Relaxed structures from a DFT study of C on S's site in free-standing monolayer GaS

They can include metastable forms and reference structures, such as a clean host or a free molecule. Learned potentials proposed many of the starting structures, and made any amorphous part.

A slab (CGa72S71, charge +2), relaxed in r2SCAN+rVV10:
144
Lattice="21.4627 0 0 -10.7314 18.5873 0 0 0 21" pbc="T T F"
S 0.061 1.918 7.752
S 17.636 1.956 7.884
S 8.893 17.407 7.894
S -8.832 17.458 8.064
S 5.265 17.466 8.073
S 14.229 2.076 8.186
Ga 19.597 2.843 8.203
S 7.117 14.371 8.191
S 10.752 14.388 8.175
S 1.732 17.529 8.243
S 10.662 2.072 8.313
S 12.498 5.178 8.312
S 16.119 5.235 8.274
S 10.72 8.249 8.331
S -5.331 11.306 8.346
S 5.329 11.282 8.331
S 8.931 11.312 8.284
S 12.537 11.327 8.29
S -7.103 14.398 8.263
S -3.561 14.419 8.322
S -0.023 14.407 8.322
S 3.526 14.38 8.256
S -1.82 17.55 8.326
S -5.348 17.553 8.28
S 7.046 2.079 8.399
S 8.897 5.159 8.372
S -3.521 8.177 8.43
S 7.118 8.224 8.382
S 14.323 8.265 8.352
S -1.781 11.278 8.414
S 1.759 11.27 8.391
S 5.301 5.139 8.451
S -0.035 8.138 8.487
S 3.518 8.157 8.489
S 3.357 2.103 8.662
S 1.69 5.012 8.703
Ga 7.128 18.419 9.02
Ga 10.702 18.357 8.958
Ga 15.999 3.13 9.221
Ga 8.933 15.426 9.177
Ga 12.537 15.439 9.244
Ga 3.55 18.564 9.239
Ga 7.14 12.347 9.347
Ga 10.731 12.361 9.328
Ga 5.334 15.437 9.25
Ga 1.774 15.467 9.347
Ga 8.891 3.092 9.435
Ga 12.471 3.097 9.352
S -1.814 4.723 9.406
Ga 10.707 6.199 9.415
Ga 14.269 6.206 9.399
Ga 8.933 9.28 9.41
Ga 12.507 9.293 9.403
Ga -3.572 12.373 9.434
Ga 3.564 12.353 9.403
Ga 14.32 12.358 9.378
Ga -5.352 15.476 9.362
Ga -1.791 15.475 9.399
Ga -7.166 18.483 9.361
Ga -3.598 18.574 9.423
Ga -0.02 18.579 9.37
Ga 1.31 2.859 9.518
Ga 7.135 6.185 9.484
Ga -5.355 9.274 9.453
Ga 1.766 9.258 9.538
Ga 5.349 9.26 9.471
Ga -0.003 12.37 9.45
Ga 5.309 3.106 9.554
Ga 3.584 6.131 9.619
Ga 17.68 6.239 9.636
Ga -1.788 9.259 9.555
Ga 0.138 6.265 9.785
Ga 0.107 0.314 11.318
C 0.344 2.405 11.293
Ga 17.978 0.021 11.436
Ga 16.151 3.167 11.649
Ga -1.4 3.359 11.562
Ga 9.006 15.608 11.618
Ga 14.36 0.02 11.674
Ga 5.412 15.545 11.687
Ga -8.967 15.566 11.684
Ga 10.762 0.008 11.807
Ga 12.559 3.104 11.792
Ga 14.308 6.203 11.849
Ga 8.959 9.325 11.85
Ga 12.513 9.319 11.842
Ga -7.172 12.427 11.815
Ga 3.616 12.441 11.839
Ga 7.19 12.448 11.784
Ga 10.735 12.429 11.766
Ga -5.361 15.508 11.806
Ga -1.774 15.504 11.837
Ga 1.821 15.516 11.786
Ga -7.133 18.53 11.789
Ga 7.162 0 11.864
Ga 8.968 3.099 11.877
Ga 7.19 6.221 11.927
Ga 10.741 6.21 11.853
Ga -5.367 9.322 11.902
Ga 5.399 9.338 11.909
Ga -3.582 12.42 11.87
Ga 0.02 12.429 11.887
Ga 5.432 3.157 11.975
Ga -1.782 9.331 12
Ga 1.805 9.349 11.984
Ga 3.659 6.222 12.055
Ga 17.844 6.258 12.057
Ga 0.068 6.343 12.202
S 18.196 2.194 12.284
Ga 1.723 3.115 12.451
S 9.089 17.798 12.511
S 7.233 14.585 12.749
S -9.084 17.713 12.664
S 5.51 17.67 12.666
S 14.435 2.072 12.763
S -7.208 14.535 12.828
S 3.652 14.542 12.842
S 10.721 14.548 12.76
S 1.875 17.597 12.825
S 10.793 2.066 12.895
S 16.074 5.098 12.945
S 12.538 5.151 12.9
S 10.741 8.279 12.925
S 14.301 8.264 12.924
S -5.391 11.404 12.932
S 5.415 11.437 12.917
S 8.963 11.419 12.877
S 12.504 11.404 12.886
S -3.583 14.492 12.913
S 0.039 14.51 12.912
S -5.374 17.555 12.929
S -1.755 17.571 12.906
S 3.599 2.018 12.964
S 7.192 2.05 12.986
S -1.741 5.142 12.989
S 8.981 5.164 12.957
S 3.612 8.316 13.042
S 7.188 8.3 12.969
S -1.787 11.423 12.982
S 1.834 11.441 12.972
S 5.436 5.184 13.097
S -3.592 8.314 13.079
S 1.843 5.224 13.248
S 0.021 8.397 13.179

A slab (CGa72S71, charge +2), relaxed in r2SCAN+rVV10:
144
Lattice="21.4627 0 0 -10.7314 18.5873 0 0 0 21" pbc="T T F"
S -0.099 2.196 7.753
S 17.73 2.099 7.895
S 8.721 17.396 7.885
S -1.821 5.309 8.066
S 5.236 17.514 8.074
Ga 21.202 0.064 8.202
S 14.213 2.078 8.194
S 16.044 5.218 8.178
S 3.524 14.423 8.244
S 7.12 14.384 8.186
S 10.644 2.073 8.334
S 12.471 5.178 8.287
S -3.605 8.337 8.265
S 0.004 8.279 8.281
S 10.713 8.258 8.334
S 14.286 8.293 8.293
S 1.765 11.336 8.328
S 5.333 11.297 8.314
S 8.941 11.333 8.312
S -5.398 11.416 8.349
S -1.816 11.393 8.324
S 10.802 14.44 8.274
S -0.057 14.464 8.324
S 1.694 17.55 8.258
S 8.89 5.152 8.385
S 3.531 8.162 8.401
S 7.125 8.225 8.375
S 12.527 11.37 8.354
S -7.202 14.549 8.432
S -3.646 14.505 8.416
S -1.882 17.575 8.393
S 7.031 2.068 8.491
S 5.31 5.121 8.452
S -5.492 17.587 8.487
S 3.394 2.059 8.707
S 1.707 4.955 8.666
Ga 17.723 0.064 9.02
Ga 19.458 3.19 8.959
Ga 16.035 3.123 9.179
Ga 17.848 6.237 9.246
Ga 8.919 15.389 9.22
Ga 5.329 15.479 9.239
Ga 14.244 0 9.253
Ga 14.279 6.212 9.331
Ga 1.759 15.489 9.349
Ga 10.689 0.009 9.406
Ga 12.472 3.109 9.35
Ga -0.099 6.24 9.364
Ga 10.712 6.195 9.413
Ga -1.796 9.314 9.365
Ga 1.763 9.284 9.424
Ga 5.332 9.253 9.437
Ga 8.931 9.273 9.417
Ga 12.51 9.284 9.406
Ga 16.071 9.321 9.381
Ga -3.593 12.406 9.436
Ga -0.016 12.398 9.4
Ga 3.557 12.38 9.371
Ga 7.125 12.35 9.353
Ga 10.716 12.353 9.4
S -9.34 17.756 9.41
Ga 7.109 -0.001 9.54
Ga 1.338 2.805 9.521
Ga 8.902 3.101 9.474
Ga 7.132 6.185 9.486
Ga -7.168 12.413 9.455
Ga -1.812 15.499 9.452
Ga 5.311 3.14 9.623
Ga 3.553 6.144 9.556
Ga 12.45 15.29 9.638
Ga -5.399 15.509 9.557
Ga 3.706 0.087 9.787
C 0.463 2.195 11.296
Ga -1.468 3.035 11.32
Ga 17.946 0.072 11.437
Ga 0.42 0.207 11.558
Ga 16.228 3.096 11.62
Ga 9.027 15.502 11.648
Ga 14.377 0.014 11.689
Ga -3.526 6.138 11.686
Ga 5.405 15.526 11.674
Ga 10.791 0.01 11.842
Ga 12.583 3.102 11.787
Ga -0.043 6.246 11.791
Ga 14.34 6.181 11.77
Ga -5.346 9.262 11.818
Ga -1.772 9.29 11.808
Ga 12.535 9.276 11.845
Ga 0.017 12.398 11.839
Ga 3.597 12.416 11.807
Ga 7.176 12.423 11.792
Ga 10.734 12.388 11.85
Ga 1.825 15.505 11.788
Ga 8.994 3.105 11.912
Ga 7.19 6.214 11.929
Ga 10.763 6.195 11.853
Ga 1.789 9.302 11.865
Ga 5.376 9.315 11.878
Ga 8.957 9.297 11.855
Ga -7.134 12.378 11.904
Ga -3.558 12.374 11.872
Ga -1.749 15.489 11.889
Ga 3.659 6.225 11.977
Ga -5.334 15.478 12.002
Ga -3.524 18.575 11.986
Ga 5.428 3.158 12.058
Ga 12.55 15.422 12.059
Ga -6.995 18.572 12.203
S 9.207 17.761 12.279
S 18.166 2.072 12.514
Ga 1.768 3.033 12.452
S -1.725 4.964 12.666
S 5.535 17.623 12.667
S 14.456 2.07 12.751
S 16.168 5.11 12.764
S -3.539 8.177 12.831
S 3.654 14.512 12.826
S 7.221 14.564 12.763
S 1.897 17.578 12.844
S 10.82 2.07 12.92
S 12.578 5.152 12.88
S 14.336 8.226 12.889
S -0.006 8.255 12.932
S 10.748 8.263 12.927
S -5.343 11.316 12.934
S -1.763 11.338 12.916
S 1.817 11.382 12.908
S 5.394 11.413 12.895
S 8.938 11.381 12.902
S 12.515 11.353 12.926
S 0.063 14.465 12.913
S 10.659 14.471 12.946
S 7.217 2.068 13.046
S 1.756 5.207 12.964
S 8.99 5.174 12.972
S 3.58 8.303 12.987
S 7.171 8.294 12.959
S -3.524 14.427 12.983
S -8.939 17.608 12.988
S -1.698 17.554 12.974
S 5.416 5.215 13.101
S -7.119 14.419 13.082
S 3.655 2.082 13.247
S -5.24 17.506 13.181

A slab (CGa72S71, charge +2, net moment 2 μB), relaxed in r2SCAN+rVV10:
144
Lattice="21.4627 0 0 -10.7314 18.5873 0 0 0 21" pbc="T T F"
S 0.005 2.065 8.159
S 7.172 2.061 8.233
S 10.735 2.065 8.233
S 14.298 2.061 8.233
S 5.385 5.175 8.248
S 8.953 5.164 8.232
S 12.516 5.164 8.234
S 16.082 5.173 8.242
S -3.578 8.274 8.233
S 0.001 8.288 8.201
S 3.582 8.278 8.234
S 7.16 8.268 8.232
S 10.733 8.261 8.238
S 14.307 8.265 8.235
S -5.364 11.358 8.233
S -1.788 11.365 8.235
S 1.791 11.366 8.234
S 5.367 11.36 8.233
S 8.941 11.352 8.232
S 12.524 11.352 8.232
S -7.141 14.446 8.232
S 7.144 14.447 8.234
S 10.732 14.436 8.247
S -3.57 14.452 8.233
S 0.002 14.457 8.233
S 3.573 14.453 8.234
S -5.341 17.542 8.197
S 5.344 17.542 8.201
S -1.78 17.552 8.233
S 1.785 17.553 8.235
S 3.597 2.061 8.283
S 17.871 2.06 8.297
S -1.79 5.18 8.298
S 1.793 5.184 8.284
S -8.928 17.543 8.287
S 8.93 17.543 8.288
Ga 0.001 0.01 9.231
Ga -1.771 3.089 9.23
Ga 1.784 3.096 9.229
Ga 10.734 0.002 9.313
Ga 5.421 3.114 9.299
Ga 8.962 3.105 9.313
Ga 12.508 3.104 9.314
Ga 16.043 3.119 9.307
Ga 3.618 6.235 9.301
Ga 7.191 6.216 9.311
Ga 10.735 6.201 9.316
Ga 14.28 6.213 9.314
Ga 17.842 6.234 9.308
Ga 0.004 6.274 9.308
Ga -1.786 9.311 9.307
Ga 1.788 9.313 9.306
Ga 5.381 9.305 9.313
Ga 8.95 9.291 9.315
Ga 12.518 9.29 9.316
Ga 16.086 9.302 9.315
Ga -3.577 12.391 9.313
Ga 0.002 12.398 9.313
Ga 3.58 12.391 9.314
Ga 7.154 12.375 9.313
Ga 10.733 12.352 9.311
Ga 14.312 12.374 9.313
Ga 8.931 15.436 9.303
Ga 12.534 15.435 9.3
Ga -5.347 15.482 9.304
Ga -1.781 15.486 9.312
Ga 1.785 15.486 9.313
Ga 5.35 15.482 9.306
Ga 7.089 18.547 9.309
Ga -7.086 18.55 9.301
Ga -3.56 18.576 9.304
Ga 3.564 18.578 9.307
Ga 5.395 3.113 11.739
Ga 16.065 3.118 11.746
Ga 3.605 6.214 11.741
Ga 7.187 6.214 11.75
Ga 17.852 6.214 11.746
Ga 0.003 6.251 11.731
Ga -1.785 9.304 11.749
Ga 1.786 9.306 11.748
Ga 10.733 12.356 11.75
Ga -5.353 15.487 11.746
Ga 5.355 15.487 11.749
Ga 8.942 15.457 11.742
Ga 12.521 15.457 11.74
Ga -7.107 18.561 11.725
Ga -3.568 18.578 11.746
Ga 3.57 18.581 11.749
Ga 7.107 18.559 11.732
Ga 10.733 0.002 11.751
Ga -0.003 0.146 11.792
Ga -1.663 3.025 11.811
Ga 1.662 3.028 11.787
Ga 8.955 3.104 11.753
Ga 12.512 3.104 11.755
Ga 10.734 6.2 11.756
Ga 14.282 6.212 11.753
Ga 5.378 9.3 11.753
Ga 8.949 9.291 11.756
Ga 12.518 9.291 11.756
Ga 16.089 9.299 11.755
Ga -3.578 12.391 11.752
Ga 0.001 12.396 11.752
Ga 3.58 12.391 11.752
Ga 7.156 12.38 11.754
Ga 14.309 12.38 11.753
Ga -1.783 15.487 11.751
Ga 1.786 15.487 11.752
C -0.001 2.066 12.065
S 3.539 2.072 12.711
S 17.92 2.071 12.718
S -1.776 5.132 12.717
S 1.777 5.128 12.716
S -8.966 17.585 12.71
S 8.967 17.583 12.718
S 7.149 2.062 12.814
S 10.732 2.065 12.831
S 14.314 2.062 12.822
S 5.375 5.168 12.797
S 8.947 5.163 12.834
S 12.518 5.163 12.835
S 16.089 5.168 12.814
S -3.571 8.259 12.822
S 0.001 8.268 12.841
S 3.573 8.258 12.816
S 7.157 8.264 12.833
S 10.733 8.261 12.834
S 14.309 8.264 12.835
S -5.365 11.359 12.831
S -1.788 11.359 12.825
S 1.791 11.359 12.826
S 5.367 11.359 12.832
S 8.942 11.356 12.834
S 12.523 11.356 12.834
S 10.733 14.448 12.799
S -7.153 14.464 12.815
S -3.578 14.457 12.824
S 0.001 14.457 12.831
S 3.579 14.456 12.826
S 7.155 14.463 12.817
S -5.361 17.553 12.837
S -1.788 17.556 12.824
S 1.79 17.556 12.825
S 5.36 17.551 12.841

A slab (CGa72S71), relaxed in r2SCAN+rVV10:
144
Lattice="21.4627 0 0 -10.7314 18.5873 0 0 0 21" pbc="T T F"
S -0.115 1.999 7.957
S 17.755 2.042 7.955
S 8.857 17.453 7.954
S -1.792 5.256 8.088
S -8.864 17.505 8.088
S 5.299 17.516 8.12
S 14.234 2.065 8.182
S 12.478 5.164 8.247
S 16.069 5.182 8.175
S -3.583 8.288 8.236
S 14.294 8.266 8.238
S 8.923 11.322 8.247
S 12.517 11.343 8.238
S -5.366 11.358 8.247
S -7.134 14.438 8.235
S 3.541 14.418 8.226
S 7.117 14.392 8.182
S 10.734 14.422 8.174
S 1.737 17.543 8.226
S 10.658 2.068 8.285
S 8.886 5.151 8.335
S 0.011 8.247 8.284
S 7.115 8.218 8.335
S 10.704 8.245 8.277
S 1.779 11.319 8.298
S 5.332 11.294 8.285
S -1.788 11.356 8.265
S -0.02 14.445 8.265
S -3.579 14.458 8.265
S -5.372 17.571 8.282
S -1.828 17.565 8.297
S 7.039 2.077 8.383
S 5.294 5.122 8.409
S 3.53 8.155 8.385
S 3.35 2.099 8.662
S 1.705 4.949 8.664
Ga 19.527 3.1 8.993
Ga 10.659 18.459 8.993
Ga 7.136 18.576 9.085
Ga 16.075 3.08 9.188
Ga 17.884 6.189 9.241
Ga 5.346 15.475 9.244
Ga 8.917 15.479 9.187
Ga 12.514 15.492 9.24
Ga 3.555 18.577 9.245
Ga 12.485 3.094 9.313
Ga 14.294 6.192 9.291
Ga -1.791 9.29 9.334
Ga 12.509 9.287 9.325
Ga 16.088 9.295 9.317
Ga -3.583 12.388 9.331
Ga -0.007 12.384 9.349
Ga 3.564 12.376 9.344
Ga 7.134 12.363 9.313
Ga 10.721 12.381 9.29
Ga 14.305 12.383 9.316
Ga -5.37 15.489 9.333
Ga -1.798 15.487 9.348
Ga 1.777 15.482 9.313
Ga -0.02 18.583 9.344
Ga 8.888 3.087 9.402
Ga -0.088 6.202 9.382
Ga 7.111 6.171 9.436
Ga 10.71 6.187 9.359
Ga 1.766 9.27 9.406
Ga 5.329 9.251 9.403
Ga 8.925 9.279 9.359
Ga -7.192 18.508 9.38
Ga -3.608 18.579 9.405
Ga 5.279 3.096 9.533
Ga 3.531 6.122 9.534
Ga 1.267 2.796 9.597
Ga 0.132 0.242 11.375
C 0.375 2.281 11.43
Ga -1.512 3.092 11.375
Ga 17.96 0.042 11.528
Ga 16.223 3.083 11.626
Ga 8.994 15.606 11.626
Ga 14.354 0.009 11.679
Ga 12.573 3.095 11.748
Ga -3.533 6.149 11.684
Ga 14.333 6.184 11.727
Ga 7.179 12.438 11.748
Ga 10.733 12.418 11.726
Ga 5.396 15.524 11.679
Ga -8.961 15.551 11.683
Ga 10.76 -0.001 11.78
Ga 8.971 3.091 11.84
Ga -0.044 6.235 11.818
Ga 10.753 6.195 11.796
Ga -5.36 9.282 11.753
Ga -1.786 9.297 11.775
Ga 1.784 9.304 11.844
Ga 5.374 9.321 11.841
Ga 8.954 9.312 11.796
Ga 12.527 9.298 11.763
Ga -7.161 12.402 11.752
Ga -3.58 12.39 11.768
Ga 0.004 12.399 11.787
Ga 3.591 12.416 11.78
Ga -5.362 15.49 11.774
Ga -1.78 15.489 11.786
Ga 1.81 15.502 11.751
Ga -7.142 18.53 11.816
Ga -3.571 18.578 11.843
Ga 7.173 6.206 11.877
Ga 5.419 3.141 11.954
Ga 3.641 6.22 11.955
Ga 1.726 3.062 12.497
S 18.113 2.09 12.572
S 9.078 17.739 12.573
S 14.419 2.071 12.743
S -1.762 5.028 12.729
S 16.141 5.126 12.745
S 7.215 14.549 12.742
S 10.722 14.513 12.744
S -9.046 17.644 12.727
S 5.463 17.61 12.691
S 12.561 5.155 12.832
S -3.567 8.212 12.799
S 14.319 8.245 12.821
S -5.373 11.355 12.831
S 8.957 11.398 12.832
S 12.512 11.376 12.82
S -7.191 14.49 12.798
S -3.577 14.451 12.85
S 0.023 14.47 12.847
S 3.623 14.501 12.81
S 1.85 17.572 12.81
S 10.794 2.062 12.859
S 8.981 5.164 12.908
S -0.02 8.284 12.914
S 7.175 8.293 12.908
S 10.748 8.27 12.857
S -1.794 11.362 12.85
S 1.8 11.39 12.874
S 5.395 11.415 12.859
S -5.356 17.526 12.913
S -1.756 17.548 12.873
S 3.651 2.004 13.018
S 7.203 2.046 12.957
S 5.413 5.19 13.046
S 1.772 5.257 13.019
S 3.586 8.313 12.958

A slab (CGa72S71), relaxed in r2SCAN+rVV10:
144
Lattice="21.4627 0 0 -10.7314 18.5873 0 0 0 21" pbc="T T F"
S 0.001 2.065 8.184
S 3.586 2.062 8.216
S 7.157 2.065 8.225
S 10.733 2.066 8.231
S 14.309 2.066 8.225
S 17.88 2.063 8.222
S -1.79 5.17 8.219
S 1.791 5.171 8.215
S 5.37 5.165 8.213
S 8.945 5.163 8.23
S 12.52 5.163 8.23
S 16.094 5.165 8.215
S -3.577 8.262 8.224
S 0.001 8.269 8.206
S 3.579 8.263 8.221
S 7.156 8.262 8.229
S 10.733 8.261 8.231
S 14.309 8.262 8.23
S -5.366 11.359 8.23
S -1.788 11.361 8.226
S 1.79 11.361 8.224
S 5.368 11.359 8.228
S 8.944 11.359 8.23
S 12.521 11.358 8.231
S -7.153 14.456 8.226
S -3.576 14.456 8.227
S 0.001 14.457 8.227
S 3.577 14.457 8.226
S 7.155 14.457 8.225
S 10.732 14.454 8.216
S -8.937 17.551 8.224
S -5.358 17.551 8.212
S -1.786 17.555 8.227
S 1.788 17.555 8.227
S 5.36 17.552 8.21
S 8.938 17.551 8.222
Ga 0 0.009 9.275
Ga 7.154 -0.001 9.298
Ga 10.732 0 9.303
Ga 14.31 -0.001 9.297
Ga -1.781 3.095 9.274
Ga 1.787 3.096 9.269
Ga 5.369 3.103 9.294
Ga 8.943 3.097 9.304
Ga 12.522 3.097 9.304
Ga 16.095 3.103 9.296
Ga 0.001 6.21 9.285
Ga 3.584 6.196 9.291
Ga 7.154 6.195 9.299
Ga 10.732 6.196 9.305
Ga 14.311 6.195 9.301
Ga 17.88 6.195 9.294
Ga -5.364 9.293 9.303
Ga -1.786 9.294 9.295
Ga 1.788 9.294 9.293
Ga 5.366 9.294 9.301
Ga 8.944 9.294 9.305
Ga 12.521 9.294 9.305
Ga -7.153 12.393 9.304
Ga -3.576 12.392 9.303
Ga 0.001 12.392 9.3
Ga 3.578 12.392 9.301
Ga 7.155 12.393 9.303
Ga 10.732 12.393 9.301
Ga -5.364 15.491 9.298
Ga -1.788 15.489 9.302
Ga 1.789 15.49 9.301
Ga 5.366 15.492 9.297
Ga 8.947 15.485 9.296
Ga 12.517 15.484 9.297
Ga -7.141 18.582 9.29
Ga 7.143 18.58 9.29
Ga 3.578 0.002 11.724
Ga 7.149 0.001 11.736
Ga 10.732 0 11.74
Ga 14.315 0.001 11.736
Ga 17.886 -0.001 11.724
Ga 5.343 3.102 11.729
Ga 8.937 3.097 11.742
Ga 12.527 3.096 11.742
Ga 16.12 3.102 11.73
Ga 0.001 6.196 11.718
Ga 3.57 6.174 11.725
Ga 7.149 6.192 11.738
Ga 10.732 6.195 11.743
Ga 14.314 6.193 11.739
Ga 17.893 6.174 11.728
Ga -5.36 9.289 11.741
Ga -1.785 9.288 11.734
Ga 1.787 9.288 11.732
Ga 5.362 9.289 11.739
Ga 8.943 9.294 11.742
Ga 12.522 9.294 11.743
Ga -7.156 12.398 11.743
Ga -3.577 12.391 11.74
Ga 0.001 12.39 11.738
Ga 3.578 12.391 11.738
Ga 7.157 12.398 11.741
Ga 10.732 12.398 11.74
Ga -5.369 15.494 11.737
Ga -1.789 15.49 11.74
Ga 1.79 15.49 11.739
Ga 5.37 15.495 11.735
Ga 8.958 15.506 11.73
Ga 12.506 15.506 11.731
Ga 0 0.153 11.77
Ga -1.655 3.02 11.768
Ga 1.656 3.02 11.76
C 0 2.065 12.142
S 3.537 2.07 12.772
S 7.137 2.067 12.805
S 10.732 2.066 12.813
S 14.326 2.066 12.806
S 17.926 2.068 12.772
S -1.771 5.127 12.769
S 1.772 5.126 12.767
S 5.359 5.16 12.811
S 8.94 5.163 12.814
S 12.523 5.162 12.814
S 16.104 5.16 12.813
S -3.568 8.246 12.804
S 3.57 8.245 12.802
S 0.001 8.253 12.808
S 7.152 8.259 12.812
S 10.732 8.261 12.816
S 14.312 8.259 12.814
S -5.365 11.358 12.813
S -1.788 11.354 12.81
S 1.79 11.354 12.809
S 5.367 11.358 12.811
S 8.944 11.362 12.814
S 12.52 11.362 12.815
S -7.163 14.471 12.807
S -3.58 14.458 12.812
S 0.001 14.456 12.813
S 3.581 14.458 12.81
S 7.164 14.471 12.805
S 10.732 14.464 12.815
S -8.965 17.587 12.771
S -5.372 17.558 12.812
S -1.791 17.557 12.812
S 1.793 17.557 12.811
S 5.372 17.558 12.812
S 8.965 17.587 12.773

A slab (CGa72S71, net moment 2 μB), relaxed in r2SCAN+rVV10:
144
Lattice="21.4627 0 0 -10.7314 18.5873 0 0 0 21" pbc="T T F"
S 0.038 2.047 8.2
S 3.591 2.062 8.209
S 7.163 2.064 8.227
S 10.736 2.065 8.235
S 14.308 2.062 8.23
S 1.799 5.178 8.177
S 5.372 5.163 8.225
S 8.947 5.162 8.232
S 12.521 5.161 8.237
S 16.096 5.164 8.237
S -3.574 8.264 8.228
S 0.004 8.274 8.214
S 3.583 8.266 8.229
S 7.158 8.261 8.229
S 10.735 8.26 8.235
S 14.311 8.262 8.237
S -5.363 11.357 8.235
S -1.787 11.359 8.234
S 1.792 11.363 8.228
S 5.369 11.359 8.229
S 8.945 11.357 8.23
S 12.523 11.357 8.233
S -7.149 14.451 8.227
S -3.573 14.455 8.231
S 0.001 14.457 8.232
S 3.576 14.454 8.23
S 7.154 14.453 8.231
S 10.735 14.453 8.227
S -8.936 17.548 8.222
S 5.357 17.546 8.216
S 8.937 17.542 8.185
S -5.359 17.551 8.223
S -1.784 17.553 8.23
S 1.79 17.554 8.235
S 17.884 2.05 8.29
S -1.776 5.172 8.29
Ga -1.738 3.069 9.238
Ga 3.581 0.002 9.296
Ga 7.155 -0.001 9.302
Ga 1.823 3.125 9.306
Ga 5.368 3.093 9.296
Ga 8.943 3.097 9.308
Ga 12.519 3.096 9.311
Ga 16.075 3.103 9.311
Ga 0.057 6.22 9.297
Ga 3.575 6.191 9.29
Ga 7.155 6.195 9.303
Ga 10.729 6.196 9.309
Ga 14.302 6.2 9.311
Ga 17.871 6.213 9.31
Ga -5.364 9.297 9.31
Ga -1.781 9.295 9.305
Ga 1.794 9.299 9.299
Ga 5.37 9.294 9.305
Ga 8.944 9.294 9.307
Ga 12.52 9.296 9.31
Ga -7.152 12.393 9.308
Ga -3.575 12.394 9.308
Ga 0.004 12.393 9.306
Ga 3.581 12.39 9.305
Ga 7.157 12.389 9.306
Ga 10.733 12.392 9.305
Ga -8.937 15.49 9.3
Ga -5.364 15.491 9.303
Ga -1.787 15.49 9.307
Ga 1.79 15.486 9.307
Ga 5.364 15.484 9.302
Ga 8.947 15.495 9.294
Ga 7.16 18.528 9.302
Ga 0 18.585 9.308
Ga 3.58 18.581 9.307
Ga 10.723 18.556 9.313
Ga 3.566 0.01 11.737
Ga 7.149 0.001 11.74
Ga 10.729 -0.002 11.745
Ga 5.339 3.091 11.734
Ga 8.935 3.096 11.745
Ga 12.521 3.095 11.75
Ga 16.091 3.105 11.746
Ga 0.046 6.205 11.73
Ga 3.561 6.171 11.73
Ga 7.15 6.193 11.74
Ga 10.727 6.195 11.747
Ga 14.301 6.2 11.748
Ga 17.876 6.197 11.745
Ga -5.362 9.295 11.749
Ga -1.781 9.291 11.743
Ga 1.792 9.294 11.739
Ga 5.366 9.29 11.742
Ga 8.942 9.294 11.745
Ga 12.519 9.298 11.747
Ga -7.156 12.399 11.746
Ga -3.576 12.394 11.745
Ga 0.004 12.391 11.744
Ga 3.581 12.389 11.743
Ga 7.158 12.393 11.743
Ga 10.732 12.396 11.742
Ga -8.949 15.513 11.737
Ga -5.369 15.494 11.741
Ga -1.789 15.49 11.744
Ga 1.791 15.487 11.745
Ga 5.367 15.487 11.741
Ga 8.956 15.514 11.734
Ga 7.167 18.543 11.734
Ga 3.583 18.583 11.745
Ga -0.014 0.138 11.774
Ga -1.622 2.999 11.831
Ga 1.667 3.04 11.76
C 0.043 2.044 12.176
S 17.923 2.059 12.73
S -1.765 5.133 12.725
S 3.546 2.071 12.791
S 7.143 2.066 12.81
S 10.731 2.064 12.819
S 14.316 2.062 12.823
S 1.783 5.139 12.812
S 5.36 5.16 12.803
S 8.939 5.162 12.818
S 12.519 5.162 12.822
S 16.097 5.163 12.819
S 3.575 8.249 12.802
S -3.569 8.257 12.822
S 0.004 8.261 12.817
S 7.154 8.258 12.817
S 10.732 8.261 12.82
S 14.31 8.263 12.822
S -5.365 11.36 12.819
S -1.786 11.357 12.815
S 1.792 11.357 12.816
S 5.368 11.357 12.817
S 8.945 11.36 12.818
S 12.52 11.362 12.819
S -7.159 14.466 12.812
S -3.578 14.458 12.817
S 0.001 14.456 12.818
S 3.58 14.454 12.817
S 7.163 14.465 12.805
S 10.732 14.463 12.807
S -8.961 17.58 12.788
S -5.371 17.558 12.809
S -1.79 17.555 12.817
S 1.791 17.554 12.816
S 5.366 17.551 12.822
S 8.959 17.57 12.816
